Relaxed structures from a DFT study of these cases:
- solid Hf(C4H9Se)2(C5H5)2 (C4H9Se has SMILES CC(C)(C)[Se-]); molecular crystal, 4 formula units per primitive cell, hypothetical packing copied from the Zr analogue
- gaseous Hf(C4H9Se)2(C5H5)2 (C4H9Se has SMILES CC(C)(C)[Se-]); 4 formula units per primitive cell, hypothetical packing copied from the Zr analogue

They can include metastable forms, forms that only their symmetry keeps from distorting, and reference structures, such as a clean host or a free molecule. Many lattices were held, and may come from another functional.

The crystal (Hf(C4H9Se)2(C5H5)2), relaxed in rev-vdW-DF2 with the lattice free:
{"group": "P4_12_12", "cell": {"a": 9.986, "c": 19.222}, "sites": [["C", "8b", 0.0017, 0.7594, 0.7425], ["C", "8b", 0.0346, 0.621, 0.7453], ["C", "8b", 0.0492, 0.8112, 0.6779], ["C", "8b", 0.0874, 0.3954, 0.4333], ["C", "8b", 0.0942, 0.8441, 0.4636], ["C", "8b", 0.1122, 0.7051, 0.6416], ["C", "8b", 0.1156, 0.7964, 0.0876], ["C", "8b", 0.1583, 0.3387, 0.8137], ["C", "8b", 0.173, 0.8237, 0.1599], ["H", "8b", 0.0057, 0.1266, 0.9445], ["H", "8b", 0.0108, 0.6438, 0.9192], ["H", "8b", 0.011, 0.5537, 0.7879], ["H", "8b", 0.0397, 0.9138, 0.6592], ["H", "8b", 0.0533, 0.185, 0.2822], ["H", "8b", 0.079, 0.3775, 0.8482], ["H", "8b", 0.0795, 0.8608, 0.3189], ["H", "8b", 0.0946, 0.7341, 0.4704], ["H", "8b", 0.108, 0.8907, 0.9853], ["H", "8b", 0.133, 0.6362, 0.0097], ["H", "8b", 0.1439, 0.7443, 0.1968], ["H", "8b", 0.1545, 0.2283, 0.8163], ["H", "8b", 0.1583, 0.7129, 0.5906], ["H", "8b", 0.1742, 0.7163, 0.343], ["Hf", "4a", 0.2479, 0.7521, 0.75], ["Se", "8b", 0.0866, 0.1912, 0.602]]}

A free molecule (18 C, 28 H, 1 Hf and 2 Se atoms), relaxed in rev-vdW-DF2:
49
pbc="F F F"
H 2.031 0.111 3.567
H 2.48 0.163 1.842
H 0.931 -0.551 2.32
H 2.563 2.637 3.558
H 1.63 3.733 2.5
H 2.839 2.629 1.793
H 0.403 1.855 4.501
H -0.815 1.033 3.508
H -0.598 2.801 3.368
H 3.641 -0.796 -1.723
H 2.981 -0.823 -0.066
H 2.196 0.174 -1.303
H 3.509 -3.37 -1.583
H 1.926 -4.163 -1.343
H 2.703 -3.299 0.009
H 2.529 -2.209 -3.548
H 1.174 -1.077 -3.391
H 0.882 -2.836 -3.276
H -1.032 -1.023 -3.36
H -3.521 -0.231 -2.744
H 0.665 1.005 -2.742
H -3.379 2.283 -1.741
H -0.798 3.035 -1.761
H -2.54 1.455 2.198
H -4.308 1.176 0.198
H -1.286 -0.93 2.54
H -4.157 -1.373 -0.709
H -2.303 -2.66 0.752
Se 0.262 1.945 0.559
Se 0.11 -1.99 -0.438
C 1.639 0.26 2.544
C 2.069 2.727 2.573
C -0.074 1.843 3.503
C 2.707 -0.785 -1.131
C 2.53 -3.282 -1.077
C 1.578 -2.024 -3.014
C 1.001 1.64 2.44
C 1.848 -1.984 -1.513
C -1.302 -0.058 -2.944
C -2.616 0.354 -2.602
C -0.414 1.002 -2.618
C -2.543 1.675 -2.076
C -1.184 2.075 -2.093
C -2.718 0.544 1.636
C -3.641 0.402 0.567
C -2.061 -0.703 1.813
C -3.563 -0.938 0.091
C -2.592 -1.619 0.865
Hf -1.383 0.167 -0.45

A free molecule (18 C, 28 H, 1 Hf and 2 Se atoms), relaxed in rev-vdW-DF2:
49
pbc="F F F"
H 2.324 -1.978 -0.077
H 0.691 -2.192 -0.749
H 1.668 -3.622 -0.296
H 2.252 -4.012 2.183
H 1.516 -2.978 3.441
H 2.781 -2.316 2.373
H -0.038 -4.54 1.378
H -1.118 -3.286 0.74
H -0.845 -3.418 2.504
H 2.174 2.186 -0.435
H 3.568 1.432 -1.233
H 2.42 0.429 -0.297
H 1.749 -0.253 -3.997
H 2.394 -0.983 -2.504
H 3.355 0.237 -3.387
H 1.16 3.182 -2.541
H 1.078 2.202 -4.024
H 2.664 2.684 -3.357
H 0.264 3.324 -0.56
H -2.391 3.568 -0.244
H 1.279 2.209 1.69
H -3.027 2.662 2.224
H -0.758 1.796 3.402
H -2.55 -1.905 1.663
H -3.88 0.368 2.143
H -2.02 -2.024 -0.997
H -4.211 1.667 -0.214
H -3.066 0.176 -2.143
Se 0.407 -0.647 1.939
Se -0.205 0.44 -1.935
C 1.408 -2.585 -0.013
C 1.909 -2.987 2.413
C -0.369 -3.493 1.515
C 2.501 1.289 -0.977
C 2.331 -0.051 -3.085
C 1.641 2.359 -3.091
C 0.84 -2.571 1.401
C 1.708 1.079 -2.261
C -0.292 3.033 0.325
C -1.7 3.156 0.489
C 0.238 2.455 1.503
C -2.032 2.682 1.788
C -0.842 2.229 2.408
C -2.831 -1.174 0.913
C -3.524 0.039 1.17
C -2.556 -1.235 -0.476
C -3.704 0.715 -0.07
C -3.104 -0.067 -1.085
Hf -1.257 0.721 0.439
